Relaxed structures from a DFT study of these cases:
- the open step along [11-2] on the (111) surface of CoSi2; fluorite structure, unreconstructed, terrace ending in a whole Si-Co-Si layer, one layer high, from the vicinal (375) surface with terraces 9.4 Å wide
- the (375) surface of CoSi2; fluorite structure, unreconstructed, terrace ending in a whole Si-Co-Si layer, vicinal to (111)

They can include metastable forms, forms that only their symmetry keeps from distorting, and reference structures, such as a clean host or a free molecule. Many lattices were held, and may come from another functional.

A slab (29 Co and 60 Si atoms), relaxed in PBEsol:
89
Lattice="6.5076 0 0 1.0846 9.8811 0 0 0 29.8" pbc="T T F"
Si 1.16 4.871 6.202
Si 4.308 6.654 6.715
Co 3.296 4.61 6.797
Si 2.264 2.665 6.989
Co 6.498 6.4 7.281
Si 1.062 8.409 7.26
Si 5.449 4.352 7.471
Si 3.249 0.351 7.763
Co 3.238 8.255 7.875
Si 2.193 6.199 8.062
Si 6.479 2.157 8.287
Co 5.413 0.16 8.428
Si 5.423 7.983 8.607
Si 3.25 3.94 8.966
Co 2.13 1.914 9.086
Si 2.151 9.769 9.215
Si 6.485 5.715 9.476
Co 5.418 3.688 9.675
Si 4.316 1.664 9.797
Si 3.24 7.519 10.058
Co 2.147 5.496 10.238
Si 1.069 3.462 10.391
Si 6.496 9.298 10.622
Co 5.407 7.268 10.794
Si 4.328 5.25 10.97
Si 2.158 1.189 11.266
Co 2.151 9.046 11.393
Si 1.064 7.032 11.555
Si 5.412 2.969 11.849
Co 4.33 0.935 11.976
Si 4.325 8.802 12.129
Si 2.157 4.769 12.423
Co 1.079 2.737 12.576
Si 6.497 0.711 12.713
Si 5.416 6.555 12.991
Co 4.329 4.525 13.149
Si 3.252 2.497 13.291
Si 2.165 8.337 13.581
Co 1.075 6.314 13.742
Si 6.5 4.292 13.877
Si 4.336 0.239 14.169
Co 4.335 8.094 14.321
Si 3.248 6.073 14.46
Si 1.089 2.02 14.757
Co 0 0 14.9
Si 6.503 7.862 15.043
Si 4.345 3.808 15.34
Co 3.257 1.788 15.479
Si 3.256 9.643 15.631
Si 1.092 5.589 15.923
Co 6.517 3.567 16.058
Si 5.427 1.544 16.219
Si 4.34 7.384 16.509
Co 3.264 5.356 16.651
Si 2.176 3.326 16.809
Si 1.095 9.171 17.087
Co 6.513 7.144 17.224
Si 5.436 5.112 17.377
Si 3.267 1.079 17.671
Co 3.262 8.946 17.824
Si 2.18 6.912 17.951
Si 6.529 2.849 18.245
Co 5.441 0.836 18.407
Si 5.435 8.692 18.534
Si 3.265 4.631 18.83
Co 2.185 2.613 19.006
Si 1.096 0.583 19.178
Si 6.523 6.419 19.409
Co 5.445 4.385 19.562
Si 4.352 2.362 19.742
Si 3.276 8.217 20.003
Co 2.174 6.193 20.125
Si 1.108 4.166 20.324
Si 5.441 0.112 20.585
Co 5.463 7.967 20.714
Si 4.342 5.941 20.834
Si 2.169 1.898 21.193
Co 2.179 9.721 21.372
Si 1.113 7.725 21.513
Si 5.399 3.682 21.738
Co 4.354 1.626 21.925
Si 4.343 9.531 22.037
Si 2.143 5.529 22.329
Si 6.531 1.472 22.54
Co 1.095 3.481 22.519
Si 5.329 7.217 22.811
Co 4.297 5.271 23.003
Si 3.285 3.227 23.085
Si 6.432 5.01 23.598

A slab (21 Co and 44 Si atoms), relaxed in PBEsol:
65
Lattice="6.5076 0 0 1.0846 9.8811 0 0 0 25.1" pbc="T T F"
Si 6.589 2.135 6.176
Si 3.219 3.895 6.715
Co 2.208 1.85 6.78
Si 2.253 9.78 6.978
Co 5.41 3.642 7.279
Si 6.484 5.646 7.267
Si 4.363 1.595 7.463
Si 3.244 7.477 7.758
Co 2.149 5.495 7.883
Si 1.108 3.439 8.049
Si 6.479 9.282 8.262
Co 5.412 7.282 8.427
Si 4.337 5.231 8.597
Si 2.171 1.179 8.946
Co 2.129 9.038 9.084
Si 1.068 7.02 9.208
Si 5.404 2.959 9.47
Co 4.338 0.927 9.664
Si 4.317 8.793 9.782
Si 2.16 4.763 10.061
Co 1.073 2.738 10.223
Si 6.496 0.714 10.369
Si 5.417 6.548 10.624
Co 4.331 4.52 10.782
Si 3.253 2.502 10.944
Si 2.167 8.321 11.26
Co 1.079 6.298 11.387
Si 6.498 4.291 11.522
Si 4.331 0.232 11.843
Co 4.345 8.079 11.968
Si 3.255 6.062 12.114
Si 1.082 2.027 12.41
Co 0 0 12.55
Si 6.51 7.854 12.69
Si 4.337 3.819 12.986
Co 3.247 1.802 13.132
Si 3.261 9.649 13.257
Si 1.094 5.59 13.578
Co 6.513 3.583 13.713
Si 5.425 1.56 13.84
Si 4.339 7.38 14.156
Co 3.261 5.361 14.318
Si 2.175 3.333 14.476
Si 1.096 9.168 14.731
Co 6.519 7.143 14.877
Si 5.432 5.118 15.039
Si 3.275 1.088 15.318
Co 3.254 8.954 15.436
Si 2.188 6.923 15.63
Si 6.524 2.861 15.892
Co 5.463 0.843 16.016
Si 5.421 8.702 16.154
Si 3.255 4.65 16.503
Co 2.181 2.6 16.673
Si 1.113 0.599 16.838
Si 6.484 6.442 17.051
Co 5.443 4.386 17.217
Si 4.348 2.404 17.342
Si 3.23 8.286 17.637
Si 1.109 4.235 17.833
Co 2.182 6.239 17.821
Si 5.339 0.101 18.122
Co 5.384 8.031 18.32
Si 4.373 5.986 18.385
Si 1.003 7.746 18.924

A slab (29 Co and 58 Si atoms), relaxed in PBEsol:
87
Lattice="6.5076 0 0 1.0846 9.8811 0 0 0 28.6" pbc="T T F"
Co 3.271 4.621 6.191
Si 4.376 6.636 6.156
Si 2.244 2.642 6.373
Co 6.56 6.365 6.719
Si 1.087 8.424 6.725
Si 5.383 4.411 6.919
Si 3.24 0.372 7.158
Co 3.273 8.235 7.276
Si 2.205 6.156 7.463
Si 6.482 2.13 7.677
Co 5.401 0.148 7.841
Si 5.456 7.956 7.999
Si 3.248 3.931 8.351
Co 2.129 1.926 8.498
Si 2.165 9.771 8.608
Si 6.52 5.696 8.893
Co 5.429 3.673 9.059
Si 4.312 1.655 9.206
Si 3.248 7.493 9.452
Co 2.171 5.472 9.657
Si 1.072 3.447 9.821
Si 6.507 9.285 10.028
Co 5.422 7.253 10.178
Si 4.347 5.233 10.369
Si 2.163 1.182 10.67
Co 2.166 9.032 10.785
Si 1.078 7.024 10.944
Si 5.426 2.958 11.246
Co 4.343 0.925 11.377
Si 4.338 8.791 11.52
Si 2.162 4.752 11.834
Co 1.085 2.722 11.999
Si 6.509 0.698 12.113
Si 5.418 6.55 12.387
Co 4.339 4.51 12.546
Si 3.259 2.485 12.697
Si 2.165 8.335 12.978
Co 1.079 6.308 13.131
Si 6.505 4.283 13.283
Si 4.335 0.235 13.574
Co 4.33 8.089 13.712
Si 3.252 6.065 13.855
Si 1.09 2.018 14.175
Co 0 0 14.3
Si 6.502 7.863 14.425
Si 4.34 3.816 14.745
Co 3.262 1.792 14.888
Si 3.257 9.646 15.026
Si 1.088 5.598 15.317
Co 6.513 3.573 15.469
Si 5.427 1.546 15.622
Si 4.333 7.396 15.903
Co 3.253 5.371 16.054
Si 2.174 3.331 16.213
Si 1.083 9.184 16.487
Co 6.507 7.159 16.601
Si 5.43 5.13 16.766
Si 3.254 1.09 17.08
Co 3.249 8.956 17.223
Si 2.166 6.924 17.354
Si 6.514 2.857 17.656
Co 5.426 0.849 17.815
Si 5.429 8.699 17.93
Si 3.246 4.648 18.231
Co 2.171 2.629 18.422
Si 1.086 0.596 18.572
Si 6.52 6.434 18.779
Co 5.421 4.409 18.943
Si 4.345 2.388 19.148
Si 3.28 8.227 19.394
Co 2.163 6.208 19.541
Si 1.072 4.185 19.707
Si 5.427 0.11 19.992
Co 5.463 7.955 20.102
Si 4.345 5.95 20.249
Si 2.136 1.925 20.601
Co 2.191 9.733 20.759
Si 1.11 7.751 20.923
Si 5.387 3.725 21.137
Co 4.32 1.646 21.324
Si 4.352 9.509 21.442
Si 2.209 5.47 21.681
Si 6.505 1.457 21.875
Co 1.032 3.516 21.881
Si 5.348 7.239 22.227
Si 3.216 3.245 22.444
Co 4.321 5.26 22.409

A slab (21 Co and 42 Si atoms), relaxed in PBEsol:
63
Lattice="6.5076 0 0 1.0846 9.8811 0 0 0 24" pbc="T T F"
Co 2.178 1.858 6.224
Si 3.272 3.883 6.203
Si 2.231 9.751 6.416
Co 5.456 3.622 6.764
Si 6.501 5.669 6.771
Si 4.292 1.657 6.95
Si 3.232 7.51 7.2
Co 2.179 5.49 7.331
Si 1.109 3.411 7.482
Si 6.48 9.263 7.7
Co 5.393 7.279 7.893
Si 4.362 5.215 8.04
Si 2.148 1.18 8.381
Si 1.072 7.026 8.649
Co 2.12 9.054 8.557
Si 5.421 2.949 8.931
Co 4.325 0.921 9.091
Si 4.305 8.788 9.245
Si 2.158 4.747 9.499
Co 1.075 2.732 9.68
Si 6.482 0.714 9.835
Si 5.419 6.546 10.085
Co 4.333 4.514 10.22
Si 3.255 2.501 10.382
Si 2.169 8.32 10.717
Co 1.085 6.292 10.831
Si 6.497 4.288 10.971
Si 4.336 0.229 11.283
Co 4.347 8.077 11.434
Si 3.257 6.055 11.565
Si 1.072 2.028 11.861
Co 0 0 12
Si 6.52 7.853 12.139
Si 4.335 3.826 12.435
Co 3.245 1.804 12.566
Si 3.256 9.652 12.717
Si 1.095 5.593 13.029
Co 6.507 3.59 13.169
Si 5.423 1.561 13.283
Si 4.337 7.38 13.618
Co 3.259 5.367 13.78
Si 2.173 3.335 13.915
Si 1.11 9.168 14.165
Co 6.517 7.149 14.32
Si 5.434 5.134 14.501
Si 3.287 1.093 14.755
Co 3.267 8.96 14.909
Si 2.171 6.932 15.069
Co 5.472 0.827 15.443
Si 6.52 2.855 15.351
Si 5.444 8.701 15.619
Si 3.23 4.666 15.96
Co 2.199 2.602 16.107
Si 1.112 0.618 16.3
Si 6.483 6.47 16.518
Co 5.413 4.391 16.669
Si 4.36 2.371 16.8
Si 3.3 8.224 17.05
Si 1.092 4.212 17.229
Co 2.136 6.259 17.236
Si 5.361 0.13 17.584
Si 4.32 5.998 17.797
Co 5.414 8.023 17.776

A slab (30 Co and 58 Si atoms), relaxed in PBEsol:
88
Lattice="6.5076 0 0 1.0846 9.8811 0 0 0 29.2" pbc="T T F"
Si 2.723 5.668 6.216
Co 1.639 3.717 6.306
Si 5.958 7.527 6.726
Co 4.915 5.468 6.77
Si 3.79 3.507 6.942
Co 1.641 7.313 7.287
Si 2.702 9.328 7.251
Si 7.054 5.27 7.503
Si 4.861 1.26 7.767
Co 4.87 9.138 7.863
Si 3.829 7.077 8.022
Co 0.53 1.065 8.405
Si 1.623 3.043 8.407
Si 7.052 8.895 8.592
Si 4.886 4.824 8.944
Co 3.796 2.815 9.123
Si 2.706 0.791 9.197
Si 1.616 6.621 9.473
Co 0.539 4.608 9.705
Si 5.966 2.568 9.803
Si 4.874 8.416 10.046
Co 3.782 6.391 10.207
Si 2.71 4.366 10.402
Si 0.542 0.326 10.609
Co 7.044 8.184 10.776
Si 5.952 6.172 10.964
Si 3.798 2.086 11.284
Co 2.702 0.066 11.378
Si 2.699 7.933 11.529
Si 0.545 3.864 11.863
Co 5.977 1.834 11.979
Si 5.96 9.705 12.117
Si 3.792 5.664 12.406
Co 2.715 3.631 12.584
Si 1.629 1.603 12.711
Si 7.048 7.453 12.972
Co 5.962 5.423 13.138
Si 4.888 3.391 13.297
Si 3.792 9.232 13.572
Co 2.706 7.208 13.714
Si 1.623 5.186 13.876
Si 5.969 1.127 14.172
Co 5.961 8.986 14.298
Si 4.874 6.97 14.44
Si 2.718 2.911 14.76
Co 1.631 0.895 14.902
Si 1.623 8.754 15.028
Si 5.969 4.695 15.324
Co 4.886 2.673 15.486
Si 3.8 0.649 15.628
Si 2.704 6.49 15.903
Co 1.63 4.458 16.062
Si 0.544 2.428 16.228
Si 5.963 8.278 16.489
Co 4.877 6.25 16.616
Si 3.8 4.217 16.794
Si 1.633 0.176 17.083
Co 1.615 8.047 17.221
Si 7.047 6.017 17.337
Si 4.893 1.948 17.671
Co 4.89 9.815 17.822
Si 3.794 7.796 17.916
Si 1.641 3.709 18.236
Co 0.548 1.697 18.424
Si 7.051 9.555 18.591
Si 4.882 5.515 18.798
Co 3.81 3.49 18.993
Si 2.718 1.465 19.154
Si 1.626 7.313 19.397
Co 7.053 5.273 19.495
Si 5.976 3.26 19.727
Si 4.886 9.09 20.003
Co 3.797 7.066 20.077
Si 2.707 5.057 20.256
Si 0.54 0.986 20.608
Si 5.969 6.838 20.793
Co 7.062 8.816 20.795
Si 3.763 2.804 21.178
Co 2.722 0.743 21.337
Si 2.731 8.621 21.433
Si 0.538 4.611 21.697
Si 4.89 0.553 21.949
Co 5.951 2.568 21.913
Si 3.802 6.374 22.258
Co 2.678 4.414 22.43
Si 1.635 2.354 22.474
Co 5.953 6.164 22.894
Si 4.869 4.213 22.984

A slab (22 Co and 42 Si atoms), relaxed in PBEsol:
64
Lattice="6.5076 0 0 1.0846 9.8811 0 0 0 24.5" pbc="T T F"
Si 1.651 2.92 6.21
Co 0.573 0.971 6.281
Si 4.884 4.767 6.723
Co 3.843 2.718 6.754
Si 2.721 0.747 6.921
Si 1.631 6.56 7.249
Co 0.565 4.549 7.302
Si 5.979 2.508 7.487
Si 4.868 8.384 7.746
Co 3.8 6.378 7.863
Si 2.756 4.32 8.013
Si 0.539 0.28 8.377
Co 7.042 8.175 8.39
Si 5.976 6.132 8.589
Si 3.804 2.062 8.923
Co 2.708 0.054 9.101
Si 2.712 7.914 9.178
Si 0.536 3.855 9.48
Co 5.962 1.843 9.686
Si 5.968 9.69 9.767
Si 3.799 5.651 10.042
Co 2.708 3.628 10.196
Si 1.627 1.611 10.373
Si 7.056 7.448 10.597
Co 5.968 5.423 10.781
Si 4.875 3.414 10.949
Si 3.794 9.225 11.263
Co 2.715 7.191 11.361
Si 1.626 5.178 11.516
Si 5.961 1.128 11.853
Co 5.974 8.974 11.942
Si 4.883 6.959 12.098
Si 2.709 2.922 12.402
Co 1.618 0.907 12.558
Si 1.631 8.753 12.647
Si 5.966 4.703 12.984
Co 4.877 2.691 13.139
Si 3.798 0.657 13.237
Si 2.717 6.467 13.551
Co 1.624 4.458 13.719
Si 0.537 2.433 13.903
Si 5.965 8.27 14.127
Co 4.884 6.253 14.304
Si 3.793 4.23 14.458
Si 1.624 0.191 14.733
Co 1.63 8.038 14.814
Si 7.056 6.026 15.02
Si 4.88 1.967 15.322
Co 4.884 9.827 15.399
Si 3.788 7.82 15.577
Si 1.616 3.749 15.911
Co 0.55 1.706 16.11
Si 7.053 9.601 16.123
Si 4.837 5.561 16.487
Co 3.792 3.504 16.637
Si 2.724 1.497 16.754
Si 1.614 7.373 17.013
Co 7.028 5.332 17.198
Si 5.961 3.321 17.251
Si 4.871 9.134 17.579
Co 3.75 7.163 17.746
Si 2.708 5.114 17.777
Co 7.019 8.91 18.219
Si 5.941 6.962 18.29
